Relaxed point defects in Mg15CaGe16AsN31 (P1)

Each is one defect in a periodic cell, named by the atoms that it adds and removes. Nearby atoms may have rearranged, and its site needn't be the most stable one. Unless it was free, the lattice is the bulk crystal's, which may come from another functional.

One Ge vacancy (AsCaGe15Mg15N31), relaxed in r2SCAN:
63
Lattice="5.4557 -2.0634 8.2436 5.4533 8.5367 0.0001 5.3466 -6.1902 24.7305" pbc="T T T"
Mg 2.249 1.993 1.507
Ge 2.36 -0.533 3.576
N 2.434 0.527 5.118
N 5.794 4.808 5.142
Mg 7.744 5.356 5.61
Ge 3.131 -0.227 6.674
N 2.205 -1.775 7.197
N 6.085 2.532 7.238
As 7.864 2.763 7.813
Mg 4.99 1.367 8.685
Mg 8.641 5.711 8.721
N 5.773 -0.518 9.237
N 7.809 3.922 9.305
N 3.25 -1.682 10.502
Ge 5.045 -1.264 10.799
Ge 8.569 3.06 10.812
N 6.009 -2.795 11.333
N 7.629 1.469 11.257
Ge 5.81 1.691 11.788
N 5.107 0.013 12.168
N 8.476 4.271 12.217
Mg 8.666 0.329 12.797
Mg 10.438 4.613 12.845
Mg 5.913 -1.025 13.793
Mg 7.681 3.212 13.83
N 4.92 -2.734 14.61
N 8.759 1.51 14.555
Ge 10.532 1.985 14.917
Ge 7.765 0.662 15.91
Ge 5.862 -3.648 15.95
N 8.47 -1.025 16.306
N 10.56 3.225 16.311
N 5.802 -2.678 17.548
N 7.791 1.69 17.487
Mg 7.703 -2.023 18.01
Mg 11.303 2.282 18.02
N 10.316 0.51 18.671
Ge 8.518 0.934 19.03
N 5.953 -4.882 19.636
N 7.572 -0.597 19.584
Ge 7.758 -4.643 20.131
Mg 8.583 -1.752 21.097
Mg 10.382 2.56 21.087
N 11.155 0.689 21.572
N 7.848 -3.63 21.705
N 8.63 -0.475 22.844
Ge 10.463 -0.057 23.129
Ge 8.498 -4.449 23.345
N 11.47 -1.575 23.534
N 12.969 2.46 23.643
Ge 5.768 -5.726 24.172
N 10.468 1.156 24.557
Ca 10.24 -2.833 25.014
Mg 14.04 1.484 25.165
Mg 11.287 0.189 26.233
N 8.672 -5.843 26.944
N 10.255 -1.497 26.985
Ge 10.479 -5.421 27.315
Ge 11.222 -2.429 28.314
N 10.531 -4.126 28.685
N 13.883 0.138 28.661
Mg 11.345 -5.131 30.372
N 10.282 -6.838 31.085
